Relaxed surfaces of HfNiSi2 (P4/nmm)

Miller indices refer to the conventional cell with roughly a = 3.7 Å, c = 8.6 Å. A slab's termination, or an adsorbate's site, needn't be the most stable one. Unless it was free, the lattice is the bulk crystal's, which may come from another functional.

A (001) slab (8 Hf, 8 Ni and 16 Si atoms), relaxed in r2SCAN:
32
Lattice="3.6686 0 0 0 7.3371 0 0 0 32.5406" pbc="T T F"
Si 0.917 5.148 7.19
Si 2.751 4.4 8.351
Hf 0.917 2.836 9.682
Hf 0.917 6.317 9.692
Si 2.751 0.917 10.365
Si 2.751 4.59 10.711
Ni 0.917 0.926 11.824
Ni 2.751 2.684 11.91
Ni 2.751 6.487 11.917
Ni 0.917 4.582 11.96
Si 0.917 2.728 13.287
Si 0.917 6.447 13.278
Hf 2.751 0.913 14.172
Hf 2.751 4.589 14.162
Si 0.917 0.921 16.274
Si 2.751 2.748 16.267
Si 0.917 4.586 16.268
Si 2.751 6.42 16.273
Hf 0.917 2.756 18.369
Hf 0.917 6.417 18.379
Si 2.751 0.94 19.254
Si 2.751 4.559 19.263
Ni 0.917 0.985 20.631
Ni 0.917 4.519 20.623
Ni 2.751 6.423 20.58
Ni 2.751 2.743 20.717
Si 0.917 6.416 21.83
Si 0.917 2.752 22.176
Hf 2.751 4.688 22.848
Hf 2.751 0.833 22.859
Si 0.917 6.605 24.189
Si 2.751 5.858 25.351

A (001) slab (4 Hf, 4 Ni and 8 Si atoms), relaxed in r2SCAN with the first 7 atoms held:
16
Lattice="3.6686 0 0 0 3.6686 0 0 0 30.4405" pbc="T T F"
Hf 2.751 2.751 12.07
Si 2.751 0.917 14.17
Si 0.917 2.751 14.17
Hf 0.917 0.917 16.27
Si 2.751 2.751 17.188
Ni 2.751 0.917 18.555
Ni 0.917 2.751 18.555
Hf 0.917 0.917 7.859
Si 2.751 2.751 8.333
Ni 2.751 0.917 9.839
Ni 0.917 2.751 9.839
Si 0.917 0.917 11.245
Si 0.917 0.917 19.938
Hf 2.751 2.751 20.815
Si 2.751 0.917 22.907
Si 0.917 2.751 22.907

A (113) slab (24 Hf, 24 Ni and 48 Si atoms), relaxed in r2SCAN:
96
Lattice="10.3763 0 0 2.5941 11.7252 0 0 0 26.642" pbc="T T F"
Hf 2.594 4.323 8.197
Hf 7.783 4.323 8.197
Si 5.189 4.773 8.417
Si 10.377 4.773 8.417
Si 5.189 8.622 8.359
Si 10.377 8.622 8.359
Ni 3.922 6.668 8.481
Ni 6.454 6.669 8.481
Ni 9.11 6.668 8.481
Ni 11.643 6.669 8.481
Si 2.595 1.6 8.733
Si 7.783 1.6 8.733
Hf 2.595 9.055 9.062
Hf 7.783 9.055 9.062
Si 3.833 11.433 9.408
Si 6.546 11.433 9.409
Si 9.021 11.433 9.408
Si 11.734 11.433 9.409
Hf 5.188 2.291 9.839
Hf 10.377 2.291 9.839
Si 2.595 6.725 10.313
Si 7.783 6.725 10.313
Ni 1.253 4.893 10.442
Ni 3.936 4.893 10.441
Ni 6.441 4.893 10.442
Ni 9.124 4.893 10.441
Si 2.594 3.091 10.605
Si 7.782 3.091 10.605
Hf 5.188 7.424 10.953
Hf 10.376 7.424 10.953
Si 3.887 9.841 11.392
Si 6.491 9.841 11.391
Si 9.075 9.841 11.392
Si 11.679 9.841 11.391
Hf 2.595 0.568 11.731
Hf 7.783 0.568 11.731
Si 5.188 1.221 12.366
Si 10.376 1.221 12.366
Ni 1.271 3.134 12.391
Ni 3.918 3.134 12.391
Ni 6.459 3.134 12.391
Ni 9.106 3.134 12.391
Si 5.188 5.042 12.375
Si 10.376 5.042 12.375
Hf 2.594 5.688 12.885
Hf 7.782 5.688 12.885
Si 3.886 8.119 13.32
Si 6.49 8.118 13.321
Si 9.074 8.119 13.32
Si 11.679 8.118 13.321
Hf 2.594 10.549 13.757
Hf 7.783 10.549 13.757
Ni 1.323 1.377 14.25
Ni 3.865 1.377 14.25
Ni 6.511 1.377 14.25
Ni 9.053 1.377 14.25
Si 2.594 3.29 14.275
Si 7.782 3.29 14.275
Si 5.188 11.195 14.267
Si 10.376 11.195 14.267
Hf 5.187 3.944 14.911
Hf 10.376 3.944 14.911
Si 3.885 6.396 15.251
Si 6.489 6.396 15.25
Si 9.074 6.396 15.251
Si 11.677 6.396 15.25
Hf 5.188 8.813 15.689
Hf 10.376 8.813 15.689
Si 5.188 1.42 16.036
Si 10.376 1.42 16.036
Ni 3.935 11.344 16.2
Ni 6.441 11.344 16.201
Ni 9.123 11.344 16.2
Ni 11.629 11.344 16.201
Si 2.594 9.512 16.329
Si 7.782 9.512 16.329
Hf 2.594 2.221 16.803
Hf 7.782 2.221 16.803
Si 1.355 4.804 17.234
Si 3.831 4.804 17.233
Si 6.544 4.804 17.234
Si 9.019 4.804 17.233
Hf 2.594 7.182 17.58
Hf 7.782 7.182 17.58
Si 5.187 2.912 17.909
Si 10.375 2.912 17.909
Ni 3.922 9.568 18.161
Ni 6.454 9.568 18.161
Ni 9.11 9.568 18.161
Ni 11.642 9.568 18.161
Si 5.188 11.464 18.225
Si 10.376 11.464 18.225
Si 5.187 7.615 18.283
Si 10.375 7.615 18.283
Hf 5.188 0.188 18.445
Hf 10.376 0.188 18.445

A (111) slab (20 Hf, 20 Ni and 40 Si atoms), relaxed in r2SCAN:
80
Lattice="9.5067 0 0 -2.8313 9.9825 0 0 0 27.4377" pbc="T T F"
Si 0.088 0.025 7.613
Si -1.327 5.017 7.613
Si 2.294 0.652 8.117
Si 0.878 5.643 8.117
Hf 0.293 2.78 8.307
Hf -1.122 7.771 8.307
Ni 7.776 0.867 8.694
Ni 7.072 3.346 8.694
Ni 6.36 5.858 8.694
Ni 5.656 8.337 8.694
Hf 4.964 1.408 9.411
Si 5.08 4.138 9.44
Hf 3.549 6.4 9.411
Si 3.664 9.129 9.44
Si 2.278 2.068 10.114
Si 1.609 4.429 10.114
Si 0.862 7.059 10.114
Si 0.193 9.42 10.114
Si 8.264 2.345 10.347
Si 6.848 7.336 10.347
Hf 0.373 0.106 10.569
Hf -1.042 5.097 10.569
Ni 7.05 0.636 11.191
Ni 6.332 3.161 11.191
Ni 5.634 5.627 11.191
Ni 4.917 8.153 11.191
Hf 3.558 3.707 11.825
Hf 2.143 8.698 11.825
Si 5.093 1.445 12.09
Si 3.677 6.436 12.09
Si 1.558 1.784 12.488
Si 0.847 4.292 12.487
Si 0.143 6.775 12.488
Si -0.568 9.283 12.487
Si 6.87 4.645 12.843
Si 5.454 9.636 12.843
Hf 8.416 2.387 13.127
Hf 7 7.379 13.127
Ni 6.323 0.437 13.719
Ni 5.612 2.948 13.719
Ni 4.908 5.428 13.719
Ni 4.196 7.94 13.719
Hf 3.519 0.998 14.311
Hf 2.103 5.989 14.311
Si 3.65 3.731 14.595
Si 2.234 8.722 14.595
Si 0.87 1.601 14.95
Si -0.546 6.593 14.95
Si 0.165 4.084 14.951
Si -1.25 9.076 14.951
Si 6.842 1.94 15.347
Si 5.426 6.931 15.347
Hf 6.961 4.67 15.613
Hf 5.545 9.661 15.613
Ni 5.603 0.224 16.247
Ni 4.885 2.75 16.247
Ni 4.187 5.215 16.247
Ni 3.47 7.741 16.247
Hf 2.055 3.279 16.869
Hf 0.639 8.27 16.869
Si 3.671 1.04 17.09
Si 2.255 6.032 17.09
Si 0.15 1.317 17.324
Si -0.596 3.947 17.324
Si -1.265 6.309 17.324
Si -2.012 8.939 17.324
Hf 6.971 1.977 18.027
Si 5.44 4.238 17.998
Hf 5.555 6.968 18.027
Si 4.024 9.23 17.998
Ni 4.863 0.04 18.743
Ni 4.159 2.518 18.743
Ni 3.447 5.031 18.743
Ni 2.743 7.509 18.743
Hf 2.135 0.605 19.131
Hf 0.719 5.596 19.131
Si 0.135 2.733 19.321
Si -1.281 7.724 19.321
Si 2.34 3.36 19.824
Si 0.924 8.351 19.824

A (101) slab (8 Hf, 8 Ni and 16 Si atoms), relaxed in r2SCAN:
32
Lattice="3.6686 0 0 0 9.5067 0 0 0 27.9008" pbc="T T F"
Si 0.917 6.805 7.427
Si 0.917 2.905 8.148
Ni 2.751 7.713 8.099
Hf 2.751 4.995 8.791
Hf 0.917 0.326 8.954
Si 2.751 2.317 9.691
Ni 0.917 6.985 9.741
Si 2.751 8.286 10.238
Si 0.917 4.991 10.852
Si 0.917 1.577 11.439
Ni 2.751 6.291 11.376
Hf 2.751 3.5 12.283
Hf 0.917 8.437 12.275
Si 2.751 0.865 13.104
Ni 0.917 5.605 13.08
Si 2.751 6.865 13.601
Si 0.917 3.655 14.3
Si 0.917 0.148 14.797
Ni 2.751 4.915 14.821
Hf 2.751 2.082 15.626
Hf 0.917 7.02 15.617
Ni 0.917 4.228 16.525
Si 2.751 8.943 16.461
Si 2.751 5.528 17.049
Si 0.917 2.233 17.663
Ni 2.751 3.535 18.159
Si 0.917 8.203 18.21
Hf 2.751 0.687 18.947
Hf 0.917 5.524 19.11
Ni 0.917 2.806 19.802
Si 2.751 7.614 19.753
Si 2.751 3.714 20.474

A (102) slab (8 Hf, 8 Ni and 16 Si atoms), relaxed in r2SCAN:
32
Lattice="3.6686 0 0 0 11.4347 0 0 0 24.8482" pbc="T T F"
Ni 0.917 9.617 7.58
Si 0.917 3.795 7.664
Hf 0.917 1.171 7.813
Si 0.917 7.432 7.937
Si 2.751 10.71 8.021
Ni 2.751 8.432 8.768
Hf 2.751 5.569 8.887
Si 2.751 2.819 9.008
Ni 0.917 7.31 10.22
Hf 0.917 10.295 10.266
Si 0.917 1.633 10.455
Si 0.917 5.073 10.859
Si 2.751 8.382 11.068
Ni 2.751 6.164 11.687
Si 2.751 0.431 11.754
Hf 2.751 3.217 11.798
Hf 0.917 7.883 13.05
Si 0.917 10.668 13.094
Ni 0.917 4.936 13.161
Si 0.917 2.717 13.78
Si 2.751 6.027 13.989
Si 2.751 9.467 14.394
Hf 2.751 0.805 14.582
Ni 2.751 3.79 14.628
Si 0.917 8.28 15.841
Hf 0.917 5.53 15.961
Ni 0.917 2.668 16.08
Si 0.917 0.39 16.828
Si 2.751 3.667 16.911
Hf 2.751 9.929 17.035
Si 2.751 7.304 17.184
Ni 2.751 1.483 17.268

A (112) slab (10 Hf, 10 Ni and 20 Si atoms), relaxed in r2SCAN:
40
Lattice="5.1881 0 0 0 10.19 0 0 0 24.7709" pbc="T T F"
Si 0 9.593 7.45
Ni 1.275 7.696 7.885
Ni 3.913 7.696 7.885
Si 1.345 2.392 7.989
Si 3.843 2.392 7.989
Hf 2.594 10.175 8.038
Hf 2.594 5.038 8.067
Si 0 5.865 8.165
Si 2.594 8.052 9.662
Hf 0 3.675 10.002
Ni 1.282 6.25 10.13
Ni 3.906 6.25 10.13
Si 1.301 1.159 10.177
Si 3.887 1.159 10.177
Hf 0 8.858 10.205
Si 2.594 4.396 10.617
Si 0 6.754 11.995
Hf 2.594 2.284 12.419
Ni 1.28 4.907 12.385
Ni 3.908 4.907 12.385
Hf 2.594 7.53 12.352
Si 1.307 10.002 12.385
Si 3.881 10.002 12.385
Si 0 3.06 12.776
Si 2.594 5.418 14.154
Hf 0 0.956 14.566
Ni 1.282 3.564 14.641
Ni 3.906 3.564 14.641
Si 1.301 8.654 14.594
Si 3.887 8.654 14.594
Hf 0 6.138 14.769
Si 2.594 1.762 15.109
Si 0 3.949 16.606
Hf 2.594 4.776 16.704
Hf 2.594 9.829 16.733
Si 1.345 7.422 16.782
Si 3.843 7.422 16.782
Ni 1.275 2.118 16.886
Ni 3.913 2.118 16.886
Si 0 0.221 17.32

A (103) slab (10 Hf, 10 Ni and 20 Si atoms), relaxed in r2SCAN with the first 13 atoms held:
40
Lattice="3.6686 0 0 0 14.0728 0 0 0 26.4314" pbc="T T F"
Hf 2.751 13.094 11.429
Hf 0.917 6.173 11.573
Si 2.751 4.166 11.999
Ni 2.751 1.879 12.073
Si 0.917 8.916 12.073
Ni 0.917 0.445 13.216
Si 2.751 7.481 13.216
Si 0.917 12.231 13.289
Hf 2.751 10.225 13.715
Hf 0.917 3.304 13.86
Si 2.751 1.297 14.285
Si 0.917 6.047 14.359
Ni 2.751 13.083 14.359
Si 2.751 12.566 8.307
Si 0.917 3.816 8.642
Ni 0.917 6.04 8.805
Si 0.917 13.93 9.126
Hf 2.751 1.882 9.22
Si 2.751 7.037 9.409
Hf 0.917 8.944 9.437
Ni 2.751 4.652 9.716
Si 0.917 11.577 9.866
Ni 0.917 3.349 10.897
Si 2.751 10.273 10.978
Si 0.917 1.109 11.111
Si 2.751 4.616 15.451
Si 0.917 9.281 15.542
Ni 0.917 11.604 15.505
Hf 0.917 0.446 16.099
Hf 2.751 7.311 16.088
Si 0.917 3.149 16.628
Ni 2.751 10.129 16.628
Si 2.751 12.497 16.604
Si 2.751 1.902 17.714
Ni 0.917 8.797 17.832
Hf 2.751 4.516 18.123
Si 0.917 6.413 18.231
Hf 0.917 11.43 18.214
Ni 2.751 7.438 18.785
Si 2.751 9.655 18.937
